Relaxed point defects in CsAgLa2Te4 (P21/c)

Each is one defect in a periodic cell, named by the atoms that it adds and removes. Nearby atoms may have rearranged, and its site needn't be the most stable one. Unless it was free, the lattice is the bulk crystal's, which may come from another functional.

Te in place of one La atom (Ag8Cs8La15Te33, charge -2, atomic moments summing to 0.6 μB), relaxed in r2SCAN+rVV10:
64
Lattice="1.3034 9.3366 -7.9877 1.3034 -9.3366 -7.9877 -16.3086 0 0.0035" pbc="T T T"
La -1.228 -1.137 -14.611
Cs -5.898 1.163 -14.099
La -10.527 -1.166 -13.318
Te 0.334 1.173 -12.986
Ag -13.211 -3.483 -12.441
Te -3.407 -1.134 -12.223
Te -3.402 3.483 -12.247
Te -8.877 1.152 -11.903
Te -8.961 -3.566 -11.786
Ag 0.972 3.555 -11.547
Te -12.715 -1.162 -11.046
Te -12.605 3.416 -10.986
La -1.906 -3.499 -10.623
La -1.844 1.19 -10.626
La -1.921 5.847 -10.634
Cs -6.597 -1.14 -10.09
Cs -6.58 3.444 -10.073
Cs -6.567 -5.807 -10.015
La -11.204 -3.486 -9.442
La -11.184 5.806 -9.423
Te -0.329 -5.797 -9.007
Te -0.373 -1.196 -9.006
Te -0.346 3.589 -9.005
Ag -13.858 8.111 -8.471
Ag -13.748 -1.077 -8.446
Te -4.077 -8.156 -8.258
Te -4.104 1.174 -8.288
Te -4.114 -3.495 -8.248
Te -4.114 5.862 -8.241
Te -11.442 1.076 -7.888
Te -9.608 -5.862 -7.829
Te -9.608 8.164 -7.778
Te -9.386 -1.462 -7.71
Ag -0.042 1.211 -7.655
Te -9.393 3.747 -7.737
Ag 0.216 -8.153 -7.555
Te -13.333 -8.17 -7.042
Te -13.372 -3.492 -7.029
Te -13.384 5.747 -7.047
La -2.497 -5.823 -6.619
La -2.603 -1.154 -6.644
La -2.577 3.517 -6.638
Te -13.866 1.12 -6.442
Cs -7.242 1.162 -6.085
Cs -7.166 -3.676 -5.934
Cs -7.181 5.984 -5.932
La -11.716 -1.165 -5.461
La -11.715 3.413 -5.524
La -11.771 -5.882 -5.353
Te -1.056 -3.439 -5.023
Te -1.067 1.158 -4.997
Te -1.059 5.851 -5.034
Ag -14.494 -3.601 -4.429
Te -4.773 3.521 -4.263
Te -4.783 -1.157 -4.244
Te -10.23 -3.506 -3.777
Te -10.195 1.153 -3.747
Ag -0.403 3.519 -3.566
Te -14.026 -1.167 -3.055
Te -13.943 3.436 -3.066
La -3.206 1.196 -2.627
Cs -7.876 -1.196 -2.006
La -12.437 1.117 -1.42
Te -1.695 -1.167 -1.042

Cs in place of one Te atom (Ag8Cs9La16Te31, charge +1), relaxed in r2SCAN+rVV10:
64
Lattice="1.3034 9.3366 -7.9877 1.3034 -9.3366 -7.9877 -16.3086 0 0.0035" pbc="T T T"
La -1.245 -1.213 -14.604
Cs -5.852 1.136 -14.026
La -10.51 -1.19 -13.442
Te 0.369 1.089 -13
Ag -13.219 -3.372 -12.536
Te -3.407 -1.191 -12.205
Te -3.457 3.375 -12.205
Te -8.914 -3.406 -11.785
Te -8.835 1.034 -11.652
Ag 0.873 3.394 -11.508
Te -12.735 -0.973 -11.191
Te -12.595 3.537 -11.128
Te -12.684 -5.656 -10.92
La -1.891 -3.522 -10.598
La -1.777 1.083 -10.567
La -1.996 5.735 -10.593
Cs -6.526 -5.824 -9.99
Cs -6.515 3.52 -9.973
Cs -6.416 -1.235 -9.946
La -11.104 -3.236 -9.483
La -11.122 5.915 -9.428
La -11.203 1.131 -9.319
Te -0.478 -5.987 -9.058
Te -0.405 8.064 -9.051
Te -0.301 3.5 -8.966
Te -0.199 -1.305 -8.924
Ag -13.929 8.267 -8.524
Te -4.148 -8.28 -8.287
Te -4.056 1.15 -8.274
Te -4.067 -3.558 -8.204
Ag -13.318 -1.338 -8.245
Te -4.12 5.805 -8.2
Te -9.699 -5.69 -7.799
Te -9.629 3.553 -7.816
Te -9.597 8.262 -7.848
Te -9.448 -1.074 -7.733
Ag 0.236 -8.299 -7.576
Ag 0.2 1.105 -7.547
Te -13.392 5.874 -7.131
Te -13.289 -8.049 -7.011
Te -13.367 1.414 -7.004
Cs -14.512 -4.33 -6.923
La -2.545 -1.162 -6.662
La -2.638 -5.985 -6.621
La -2.508 3.453 -6.601
Cs -7.156 -3.557 -6.022
Cs -7.139 1.256 -6.017
Cs -7.176 5.877 -6.021
La -11.766 -0.972 -5.505
La -11.803 3.611 -5.41
La -11.488 -6.099 -5.222
Te -1.166 -3.573 -5.015
Te -0.962 1.078 -4.979
Te -1.017 5.815 -4.99
Te -4.781 -1.256 -4.297
Te -4.744 3.51 -4.261
Te -10.342 -3.452 -3.937
Te -10.271 1.279 -3.815
Ag -0.439 3.434 -3.571
Ag -15.362 -3.402 -3.251
Te -14.007 -1.039 -3.113
La -3.262 1.073 -2.703
Cs -7.858 -1.21 -2.1
La -12.464 1.26 -1.44

Cs in place of one Te atom (Ag8Cs9La16Te31, charge +3), relaxed in r2SCAN+rVV10:
64
Lattice="1.3034 9.3366 -7.9877 1.3034 -9.3366 -7.9877 -16.3086 0 0.0035" pbc="T T T"
La -1.239 -1.211 -14.595
Cs -5.811 1.136 -14.014
La -10.517 -1.181 -13.479
La -10.213 3.231 -13.162
Te 0.384 1.061 -12.951
Te 0.279 -3.517 -12.945
Ag -13.26 -3.468 -12.522
Te -3.446 -1.201 -12.225
Te -3.447 3.439 -12.231
Te -8.836 -3.503 -11.939
Te -8.839 0.992 -11.648
Ag 0.875 3.395 -11.533
Te -12.582 3.457 -11.054
Te -12.611 -1.18 -11.033
Te -12.666 -5.734 -10.921
La -1.99 -3.594 -10.656
La -1.877 1.132 -10.615
La -1.913 5.747 -10.604
Cs -6.427 -5.824 -9.951
Cs -6.465 3.51 -9.957
Cs -6.423 -1.267 -9.905
La -10.843 -3.478 -9.661
La -11.124 5.859 -9.373
La -11.106 1.129 -9.305
Ag -14.301 -0.162 -9.205
Te -0.392 -5.933 -9.023
Te -0.445 -1.3 -8.959
Te -0.258 3.477 -8.975
Te -0.372 8.079 -9.028
Ag -13.941 8.295 -8.46
Te -4.103 -8.263 -8.263
Te -4.085 1.153 -8.256
Te -4.064 -3.556 -8.178
Te -4.044 5.791 -8.229
Te -9.626 3.495 -7.759
Te -9.611 8.22 -7.789
Te -9.669 -5.745 -7.735
Te -9.693 -1.263 -7.675
Ag 0.194 -8.271 -7.545
Ag 0.136 1.148 -7.499
Cs -14.373 -3.727 -7.316
Te -13.42 5.86 -7.1
Te -13.32 -8.032 -6.943
Te -13.317 1.074 -6.933
La -2.574 -5.973 -6.616
La -2.639 -1.152 -6.586
La -2.488 3.446 -6.612
Cs -7.077 5.832 -6.098
Cs -7.121 -3.552 -5.975
Cs -7.141 1.137 -6.03
La -11.88 3.567 -5.472
La -11.605 -0.94 -5.155
Te -1.052 -3.557 -5.075
Te -0.93 1.055 -4.95
Te -4.76 3.435 -4.31
Te -4.79 -1.255 -4.219
Te -10.298 -3.51 -3.827
Te -10.234 1.34 -3.711
Ag -0.456 3.434 -3.576
Ag -15.233 -3.47 -3.359
Te -13.993 -1.069 -3.042
La -3.221 1.094 -2.66
Cs -7.796 -1.214 -1.991
La -12.476 1.232 -1.34

Cs in place of one Te atom (Ag8Cs9La16Te31, charge -1), relaxed in r2SCAN+rVV10:
64
Lattice="1.3034 9.3366 -7.9877 1.3034 -9.3366 -7.9877 -16.3086 0 0.0035" pbc="T T T"
La -1.273 -1.224 -14.626
Cs -5.962 1.229 -14.002
La -10.536 -1.09 -13.387
Te 0.309 1.054 -12.997
Ag -13.243 -3.327 -12.472
Te -3.479 -1.186 -12.237
Te -3.447 3.39 -12.186
Te -8.904 -3.37 -11.796
Te -8.916 1.173 -11.642
Ag 0.876 3.388 -11.533
Te -12.775 -0.925 -11.164
Te -12.717 -5.647 -10.92
Te -12.729 3.418 -10.796
La -1.993 -3.541 -10.643
La -1.82 1.063 -10.569
La -1.847 5.709 -10.641
Cs -6.622 -5.811 -9.963
Cs -6.502 -1.175 -9.968
Cs -6.527 3.452 -9.897
La -11.07 -3.205 -9.479
La -11.22 5.95 -9.44
La -11.152 1.145 -9.251
Te -0.67 -6.062 -9.135
Te -0.275 -1.33 -8.997
Te -0.319 3.433 -8.964
Te -0.433 8.082 -9.045
Ag -13.954 8.352 -8.384
Te -4.066 5.776 -8.268
Te -4.17 -8.242 -8.24
Te -4.123 -3.57 -8.212
Ag -13.186 -1.245 -8.227
Te -4.05 1.064 -8.229
Te -9.617 8.287 -7.786
Te -9.817 -5.629 -7.709
Cs -14.463 -4.32 -7.683
Te -9.629 3.588 -7.747
Ag 0.223 -8.287 -7.561
Te -9.439 -1.145 -7.645
Ag 0.222 1.039 -7.541
Te -13.411 5.92 -7.043
Te -13.347 -7.947 -6.932
Te -13.385 1.348 -6.88
La -2.603 -5.938 -6.574
La -2.496 -1.281 -6.633
La -2.529 3.416 -6.622
Cs -7.201 5.895 -6.091
Cs -7.204 -3.612 -5.977
Cs -7.205 1.203 -5.991
La -11.83 -1.164 -5.379
La -11.815 3.594 -5.384
La -11.731 -5.782 -5.089
Te -0.926 -3.616 -5.043
Te -1.019 1.045 -4.983
Te -1.066 5.786 -4.982
Ag -13.782 -3.456 -4.493
Te -4.783 -1.353 -4.316
Te -4.816 3.477 -4.302
Te -10.289 1.261 -3.757
Te -10.11 -3.444 -3.64
Ag -0.472 3.394 -3.563
Te -14.127 -0.969 -2.961
La -3.359 1.002 -2.737
Cs -7.857 -1.132 -2.02
La -12.494 1.25 -1.403

Cs in place of one Te atom (Ag8Cs9La16Te31, charge +2, atomic moments summing to 0.4 μB), relaxed in r2SCAN+rVV10:
64
Lattice="1.3034 9.3366 -7.9877 1.3034 -9.3366 -7.9877 -16.3086 0 0.0035" pbc="T T T"
La -1.241 -1.215 -14.597
Cs -5.827 1.133 -14.023
La -10.501 -1.18 -13.461
Te 0.383 1.081 -12.987
Ag -13.229 -3.383 -12.534
Te -3.406 -1.194 -12.192
Te -3.447 3.386 -12.204
Te -8.919 -3.44 -11.803
Te -8.821 1.026 -11.665
Ag 0.875 3.392 -11.512
Te -12.711 -1.008 -11.13
Te -12.584 3.549 -11.142
Te -12.688 -5.673 -10.934
La -1.913 -3.555 -10.612
La -1.787 1.096 -10.58
La -1.976 5.734 -10.587
Cs -6.498 -5.836 -9.988
Cs -6.492 3.515 -9.961
Cs -6.417 -1.25 -9.932
La -11.072 -3.289 -9.536
La -11.147 1.201 -9.356
La -11.116 5.918 -9.424
Te -0.452 -5.981 -9.047
Te -0.273 3.49 -8.963
Te -0.394 8.063 -9.045
Te -0.228 -1.327 -8.916
Ag -13.686 -1.07 -8.498
Ag -13.939 8.276 -8.516
Te -4.132 -8.279 -8.279
Te -4.048 1.138 -8.274
Te -4.062 -3.558 -8.199
Te -4.099 5.796 -8.197
Te -9.697 -5.684 -7.806
Te -9.554 -1.103 -7.75
Te -9.623 3.561 -7.793
Te -9.604 8.263 -7.824
Ag 0.231 -8.298 -7.569
Ag 0.181 1.109 -7.545
Te -13.39 5.878 -7.12
Te -13.289 -8.046 -6.985
Te -13.335 1.308 -7.015
Cs -14.477 -4.252 -6.95
La -2.621 -5.987 -6.619
La -2.569 -1.167 -6.63
La -2.496 3.444 -6.605
Cs -7.142 -3.549 -6.023
Cs -7.133 1.217 -6.031
Cs -7.149 5.875 -6.018
La -11.739 -0.963 -5.43
La -11.826 3.611 -5.423
La -11.471 -6.087 -5.223
Te -1.143 -3.574 -5.021
Te -0.945 1.065 -4.971
Te -1.011 5.813 -4.979
Te -4.783 -1.261 -4.273
Te -4.744 3.482 -4.278
Te -10.328 -3.447 -3.917
Te -10.276 1.274 -3.807
Ag -0.458 3.43 -3.574
Ag -15.376 -3.396 -3.223
Te -14.002 -1.039 -3.104
La -3.248 1.073 -2.692
Cs -7.838 -1.212 -2.061
La -12.472 1.259 -1.422

Cs in place of one La atom (Ag8Cs9La15Te32, charge -2), relaxed in r2SCAN+rVV10:
64
Lattice="1.3034 9.3366 -7.9877 1.3034 -9.3366 -7.9877 -16.3086 0 0.0035" pbc="T T T"
La -1.259 -1.145 -14.585
Cs -5.796 1.173 -14.15
La -10.548 -1.173 -13.343
Te 0.322 1.147 -12.961
Ag -13.265 -3.591 -12.465
Te -3.411 -1.118 -12.165
Te -3.403 3.46 -12.201
Te -8.74 1.166 -12.096
Te -8.969 -3.48 -11.716
Ag 0.859 3.513 -11.516
Te -12.816 -1.26 -11.085
Te -12.694 3.641 -11.121
La -1.918 -3.512 -10.592
La -1.826 1.182 -10.562
La -1.921 5.819 -10.59
Cs -6.561 -5.813 -10.038
Cs -6.61 -1.139 -9.981
Cs -6.592 3.456 -9.972
La -11.183 -3.455 -9.376
La -11.184 5.847 -9.364
Cs -10.975 1.203 -9.349
Te -0.333 -5.809 -8.976
Te -0.405 -1.209 -8.955
Te -0.407 8.15 -8.988
Te -0.322 3.546 -8.943
Ag -13.864 -1.103 -8.448
Ag -13.888 8.158 -8.447
Te -4.068 -8.165 -8.272
Te -4.108 1.167 -8.251
Te -4.126 -3.507 -8.215
Te -4.124 5.85 -8.208
Te -9.588 -5.854 -7.831
Te -9.612 8.193 -7.765
Ag 0.216 -8.171 -7.529
Te -9.451 -1.489 -7.522
Ag 0.208 1.165 -7.528
Te -9.448 3.839 -7.548
Te -13.402 -3.522 -7.064
Te -13.33 -8.143 -7.012
Te -13.418 5.782 -7.04
Te -13.443 1.122 -6.72
La -2.514 -5.842 -6.602
La -2.602 -1.151 -6.603
La -2.555 3.485 -6.609
Cs -7.236 1.174 -6.043
Cs -7.17 -3.696 -5.884
Cs -7.173 6.049 -5.87
La -11.764 -5.823 -5.404
La -11.785 -1.221 -5.395
La -11.777 3.513 -5.418
Te -1.076 -3.461 -4.995
Te -1.026 1.145 -4.974
Te -1.09 5.842 -5.008
Ag -14.531 -3.371 -4.517
Te -4.781 -1.176 -4.213
Te -4.769 3.515 -4.25
Te -10.224 1.164 -3.784
Te -10.25 -3.545 -3.701
Ag -0.403 3.506 -3.543
Te -14.045 -1.088 -3.013
Te -13.954 3.448 -2.983
La -3.181 1.184 -2.627
Cs -7.882 -1.186 -2.011
La -12.423 1.139 -1.403

Cs in place of one La atom (Ag8Cs9La15Te32, charge -1, atomic moments summing to 0.6 μB), loosely relaxed in r2SCAN+rVV10:
64
Lattice="1.3034 9.3366 -7.9877 1.3034 -9.3366 -7.9877 -16.3086 0 0.0035" pbc="T T T"
La -1.263 -1.146 -14.583
Cs -5.765 1.177 -14.139
La -10.564 -1.166 -13.356
Te 0.338 1.139 -12.953
Ag -13.275 -3.583 -12.469
Te -3.408 -1.125 -12.159
Te -3.395 3.467 -12.199
Te -8.762 1.162 -12.098
Te -9.004 -3.474 -11.724
Ag 0.853 3.505 -11.516
Te -12.817 -1.268 -11.063
Te -12.7 3.652 -11.118
La -1.923 -3.52 -10.588
La -1.836 1.184 -10.569
La -1.924 5.822 -10.585
Cs -6.536 -5.808 -10.034
Cs -6.591 -1.141 -9.982
Cs -6.572 3.455 -9.971
La -11.184 -3.477 -9.378
La -11.181 5.867 -9.359
Cs -10.964 1.191 -9.325
Te -0.319 -5.804 -8.972
Te -0.398 -1.201 -8.958
Te -0.403 8.15 -8.982
Te -0.314 3.543 -8.943
Ag -13.897 8.157 -8.458
Ag -13.881 -1.112 -8.442
Te -4.063 -8.163 -8.27
Te -4.118 -3.504 -8.208
Te -4.107 1.166 -8.25
Te -4.119 5.847 -8.207
Te -9.6 -5.849 -7.834
Te -9.629 8.196 -7.758
Te -9.472 3.851 -7.552
Ag 0.208 -8.167 -7.529
Te -9.473 -1.479 -7.545
Ag 0.204 1.17 -7.527
Te -13.41 -3.527 -7.064
Te -13.332 -8.143 -7.026
Te -13.423 5.781 -7.046
Te -13.438 1.106 -6.728
La -2.514 -5.847 -6.608
La -2.605 -1.15 -6.602
La -2.557 3.487 -6.613
Cs -7.215 1.174 -6.039
Cs -7.14 -3.689 -5.878
Cs -7.139 6.05 -5.86
La -11.763 -5.83 -5.417
La -11.772 -1.235 -5.388
La -11.779 3.522 -5.41
Te -1.069 -3.468 -4.988
Te -1.015 1.144 -4.972
Te -1.081 5.846 -5.004
Ag -14.545 -3.37 -4.527
Te -4.763 3.509 -4.251
Te -4.77 -1.172 -4.208
Te -10.255 1.167 -3.794
Te -10.267 -3.553 -3.7
Ag -0.417 3.507 -3.548
Te -14.057 -1.09 -3.033
Te -13.964 3.44 -2.998
La -3.18 1.186 -2.623
Cs -7.864 -1.183 -2.002
La -12.425 1.148 -1.404

Ag in place of one Te atom (Ag9Cs8La16Te31, charge +1), relaxed in r2SCAN+rVV10:
64
Lattice="1.3034 9.3366 -7.9877 1.3034 -9.3366 -7.9877 -16.3086 0 0.0035" pbc="T T T"
La -1.266 -1.158 -14.572
Cs -5.851 1.162 -13.988
La -10.5 -1.226 -13.332
Te 0.262 -3.483 -12.976
Te 0.419 1.13 -12.975
Ag -13.275 -3.516 -12.422
Te -3.423 -1.178 -12.176
Te -3.418 3.478 -12.246
Te -8.992 1.181 -11.828
Te -8.969 -3.504 -11.735
Ag 0.85 3.508 -11.531
Te -12.729 -1.136 -11.024
Te -12.658 3.485 -11.017
La -1.89 -3.533 -10.575
La -1.832 1.177 -10.602
La -1.925 5.798 -10.601
Cs -6.513 -5.84 -9.979
Cs -6.53 -1.158 -9.983
Cs -6.51 3.493 -10
La -11.199 -3.491 -9.364
La -11.134 1.152 -9.39
La -11.211 5.87 -9.356
Te -0.388 -1.199 -8.975
Te -0.3 3.537 -8.964
Te -0.39 8.14 -8.984
Te -0.241 -5.835 -8.948
Ag -13.917 -1.176 -8.461
Ag -13.967 8.192 -8.449
Te -4.067 1.166 -8.259
Te -4.061 -8.164 -8.234
Te -4.076 -3.509 -8.201
Te -4.086 5.835 -8.199
Te -9.653 -5.864 -7.764
Te -9.621 3.511 -7.791
Te -9.623 -1.171 -7.739
Te -9.633 8.184 -7.727
Ag 0.186 -8.216 -7.564
Ag 0.185 1.165 -7.536
Ag -13.391 -8.158 -7.033
Te -13.411 -3.549 -7.014
Te -13.325 1.194 -7.028
Te -13.408 5.854 -7
La -2.491 -5.85 -6.606
La -2.569 -1.149 -6.597
La -2.51 3.478 -6.609
Cs -7.174 -3.508 -5.998
Cs -7.16 1.17 -6.01
Cs -7.174 5.839 -5.992
La -11.862 -1.164 -5.403
La -11.807 3.515 -5.411
La -11.757 -5.728 -5.341
Te -1.048 -3.471 -4.985
Te -0.96 1.128 -4.968
Ag -14.583 -3.478 -4.443
Te -4.743 -1.171 -4.204
Te -4.729 3.507 -4.243
Te -10.267 1.167 -3.79
Te -10.276 -3.473 -3.738
Ag -0.445 3.497 -3.551
Te -14.058 -1.108 -3.006
Te -13.96 3.46 -2.989
La -3.17 1.183 -2.628
Cs -7.824 -1.153 -1.975
La -12.395 1.141 -1.441

Ag in place of one Te atom (Ag9Cs8La16Te31, charge +3), loosely relaxed in r2SCAN+rVV10:
64
Lattice="1.3034 9.3366 -7.9877 1.3034 -9.3366 -7.9877 -16.3086 0 0.0035" pbc="T T T"
La -1.349 -1.213 -14.605
Cs -5.793 1.188 -14.011
La -10.383 -1.374 -13.263
Te 0.292 -3.439 -13.003
Te 0.263 1.171 -13.037
Ag -13.282 -3.592 -12.477
Te -3.428 3.524 -12.27
Te -3.455 -1.141 -12.189
Te -9.017 1.171 -11.918
Te -8.931 -3.581 -11.716
Ag -13.829 1.163 -11.463
Ag 0.829 3.583 -11.539
Te -12.647 -1.25 -10.999
Te -12.583 3.556 -10.95
La -1.893 -3.495 -10.619
La -1.902 1.219 -10.579
La -1.94 5.83 -10.615
Cs -6.448 -5.854 -9.957
Cs -6.499 -1.115 -10.01
Cs -6.479 3.458 -10.037
La -11.019 1.141 -9.366
La -11.152 -3.58 -9.337
La -11.084 5.913 -9.345
Te -0.209 -5.726 -8.958
Te -0.346 -1.147 -9.032
Te -0.26 3.572 -8.978
Ag -14.201 7.343 -9.034
Ag -13.918 -1.215 -8.441
Te -4.017 -8.134 -8.245
Te -4.088 -3.418 -8.249
Te -4.07 1.194 -8.248
Te -4.122 5.807 -8.239
Te -9.583 -1.216 -7.778
Te -9.565 3.519 -7.791
Ag -0.222 -8.106 -7.661
Te -9.658 -5.931 -7.746
Te -9.671 8.282 -7.72
Ag 0.207 1.202 -7.557
Te -13.278 1.176 -7.091
Te -13.382 -3.586 -7.023
Te -13.314 5.812 -6.994
La -2.552 -5.722 -6.661
La -2.525 -1.096 -6.61
La -2.484 3.499 -6.614
Cs -7.129 -3.499 -6.02
Cs -7.099 1.172 -6.043
Cs -7.147 5.874 -6.008
La -11.814 -1.18 -5.475
La -11.78 3.458 -5.451
La -11.68 -5.627 -5.295
Te -1.012 -3.426 -4.985
Te -0.883 1.158 -4.974
Ag -14.571 -3.47 -4.472
Te -4.735 3.549 -4.282
Te -4.727 -1.143 -4.235
Te -10.191 1.145 -3.856
Te -10.203 -3.437 -3.736
Ag -0.448 3.537 -3.566
Te -13.97 -1.094 -3.078
Te -13.937 3.432 -3.019
La -3.167 1.244 -2.701
Cs -7.758 -1.113 -1.957
La -12.284 1.168 -1.617
Te -1.738 -1.138 -0.999

Ag in place of one Te atom (Ag9Cs8La16Te31, charge -1), relaxed in r2SCAN+rVV10:
64
Lattice="1.3034 9.3366 -7.9877 1.3034 -9.3366 -7.9877 -16.3086 0 0.0035" pbc="T T T"
La -1.291 -1.136 -14.591
Cs -5.914 1.217 -14.021
La -10.524 -1.198 -13.404
Te 0.231 -3.463 -12.988
Te 0.31 1.139 -12.953
Ag -13.259 -3.473 -12.48
Te -3.472 -1.147 -12.199
Te -3.43 3.492 -12.223
Te -8.979 -3.499 -11.76
Te -8.956 1.159 -11.764
Ag 0.873 3.504 -11.512
Te -12.75 -1.043 -11.183
Te -12.712 3.36 -10.826
La -1.919 -3.487 -10.578
La -1.852 1.162 -10.57
La -1.874 5.821 -10.615
Cs -6.614 -5.864 -9.986
Cs -6.559 -1.182 -9.964
Cs -6.523 3.487 -9.995
La -11.252 -3.411 -9.435
La -11.112 1.079 -9.363
La -11.199 5.834 -9.422
Te -0.314 -1.214 -8.966
Te -0.341 3.53 -8.951
Te -0.417 8.164 -8.971
Te -0.299 -5.774 -8.946
Ag -13.651 -1.273 -8.505
Ag -13.916 8.172 -8.417
Te -4.11 -8.15 -8.243
Te -4.108 -3.508 -8.197
Te -4.098 1.148 -8.233
Te -4.101 5.848 -8.232
Te -9.755 -5.777 -7.76
Te -9.603 3.485 -7.78
Te -9.612 8.181 -7.787
Te -9.602 -1.235 -7.701
Ag 0.194 -8.153 -7.521
Ag 0.21 1.161 -7.53
Te -13.331 -8.123 -7.007
Ag -13.57 -3.516 -7.035
Te -13.336 1.203 -7.027
Te -13.389 5.786 -7.046
La -2.516 -5.836 -6.587
La -2.519 -1.168 -6.602
La -2.55 3.493 -6.609
Cs -7.202 -3.537 -5.974
Cs -7.2 1.137 -5.99
Cs -7.201 5.853 -6.01
La -12.005 -1.32 -5.476
La -11.807 3.468 -5.416
La -11.879 -5.832 -5.302
Te -0.951 -3.496 -5.011
Te -0.991 1.159 -4.967
Ag -14.306 -3.654 -4.459
Te -4.727 -1.169 -4.224
Te -4.771 3.52 -4.233
Te -10.255 -3.513 -3.752
Te -10.327 1.101 -3.828
Ag -0.468 3.526 -3.538
Te -14.111 -1.158 -2.997
Te -13.991 3.506 -3.023
La -3.18 1.199 -2.606
Cs -7.849 -1.166 -2.049
La -12.484 1.136 -1.436

Ag in place of one Te atom (Ag9Cs8La16Te31, charge +2, atomic moments summing to 0.4 μB), loosely relaxed in r2SCAN+rVV10:
64
Lattice="1.3034 9.3366 -7.9877 1.3034 -9.3366 -7.9877 -16.3086 0 0.0035" pbc="T T T"
La -1.321 -1.201 -14.606
Cs -5.822 1.182 -13.973
La -10.4 -1.415 -13.257
Te 0.313 -3.433 -13.002
Te 0.306 1.183 -13.038
Ag -13.229 -3.657 -12.46
Te -3.402 3.535 -12.272
Te -3.431 -1.141 -12.201
Te -9.049 1.159 -11.925
Te -8.915 -3.594 -11.704
Ag 0.828 3.62 -11.521
Ag -13.942 1.168 -11.243
Te -12.7 -1.243 -11.044
Te -12.601 3.565 -10.98
La -1.881 -3.485 -10.623
La -1.871 1.22 -10.592
La -1.93 5.847 -10.616
Cs -6.474 -5.837 -9.988
Cs -6.522 -1.113 -10.036
Cs -6.51 3.465 -10.045
La -11.185 -3.561 -9.368
La -11.067 1.142 -9.369
La -11.099 5.899 -9.361
Ag -14.174 7.311 -9.073
Te -0.202 -5.732 -8.964
Te -0.348 -1.148 -9.029
Te -0.268 3.584 -8.966
Ag -13.902 -1.204 -8.456
Te -4.093 -3.429 -8.262
Te -4.063 1.207 -8.265
Te -4.015 -8.136 -8.239
Te -4.113 5.819 -8.241
Te -9.589 -1.216 -7.791
Te -9.578 3.511 -7.784
Te -9.647 -5.895 -7.743
Te -9.671 8.255 -7.707
Ag -0.067 -8.111 -7.64
Ag 0.206 1.205 -7.561
Te -13.302 1.178 -7.07
Te -13.42 -3.585 -7.041
Te -13.359 5.758 -7.027
La -2.531 -5.736 -6.672
La -2.542 -1.101 -6.623
La -2.485 3.512 -6.613
Cs -7.131 1.173 -6.064
Cs -7.148 -3.48 -6.027
Cs -7.149 5.842 -6.003
La -11.81 -1.192 -5.474
La -11.783 3.459 -5.427
La -11.681 -5.596 -5.291
Te -1.005 -3.424 -5.002
Te -0.905 1.153 -4.982
Ag -14.54 -3.406 -4.464
Te -4.715 3.543 -4.269
Te -4.723 -1.123 -4.23
Te -10.175 1.124 -3.869
Te -10.176 -3.431 -3.731
Ag -0.437 3.539 -3.576
Te -13.99 -1.034 -3.095
Te -13.954 3.37 -3.006
La -3.156 1.242 -2.678
Cs -7.787 -1.148 -1.976
La -12.221 1.174 -1.6
Te -1.712 -1.136 -0.991

Ag in place of one La atom (Ag9Cs8La15Te32, charge -2), relaxed in r2SCAN+rVV10:
64
Lattice="1.3034 9.3366 -7.9877 1.3034 -9.3366 -7.9877 -16.3086 0 0.0035" pbc="T T T"
La -1.28 -1.136 -14.587
Cs -5.922 1.171 -14.017
La -10.592 -1.183 -13.307
Te 0.222 -3.469 -12.993
Te 0.299 1.163 -12.96
Ag -13.254 -3.467 -12.394
Te -3.462 -1.148 -12.197
Te -3.452 3.499 -12.234
Te -8.981 -3.539 -11.761
Te -8.919 1.166 -11.813
Ag 0.93 3.522 -11.509
Te -12.728 -1.132 -11.02
Te -12.634 3.414 -10.952
La -1.923 -3.494 -10.59
La -1.87 1.189 -10.586
La -1.922 5.824 -10.599
Cs -6.585 -5.823 -10.005
Cs -6.608 -1.174 -10.006
Cs -6.585 3.504 -10.012
La -11.215 -3.426 -9.404
La -11.219 5.791 -9.394
Ag -9.786 1.168 -9.139
Te -0.353 -5.803 -8.974
Te -0.421 -1.179 -8.97
Te -0.355 3.531 -8.966
Te -0.421 8.161 -8.984
Ag -13.862 -1.163 -8.478
Ag -13.897 8.157 -8.462
Te -4.121 -8.159 -8.24
Te -4.127 -3.491 -8.214
Te -4.124 1.173 -8.25
Te -4.124 5.855 -8.217
Te -9.629 -5.841 -7.782
Te -9.56 -1.231 -7.698
Te -9.538 3.581 -7.728
Te -9.646 8.163 -7.737
Ag 0.201 -8.159 -7.524
Ag 0.255 1.176 -7.496
Te -13.295 1.181 -7.064
Te -13.339 -8.148 -7.018
Te -13.423 -3.534 -7.025
Te -13.441 5.796 -7.025
La -2.535 -5.83 -6.597
La -2.59 -1.138 -6.6
La -2.548 3.494 -6.608
Cs -7.231 -3.542 -5.976
Cs -7.234 1.175 -6.017
Cs -7.225 5.893 -5.968
La -11.865 -1.145 -5.453
La -11.834 3.459 -5.482
La -11.834 -5.831 -5.336
Te -1.07 -3.461 -4.993
Te -1.022 1.16 -4.964
Ag -14.514 -3.592 -4.402
Te -4.783 -1.163 -4.211
Te -4.773 3.523 -4.242
Te -10.277 -3.486 -3.758
Te -10.259 1.169 -3.786
Ag -0.417 3.539 -3.544
Te -14.066 -1.141 -3.04
Te -13.969 3.463 -3.009
La -3.202 1.193 -2.612
Cs -7.904 -1.171 -1.997
La -12.451 1.136 -1.4
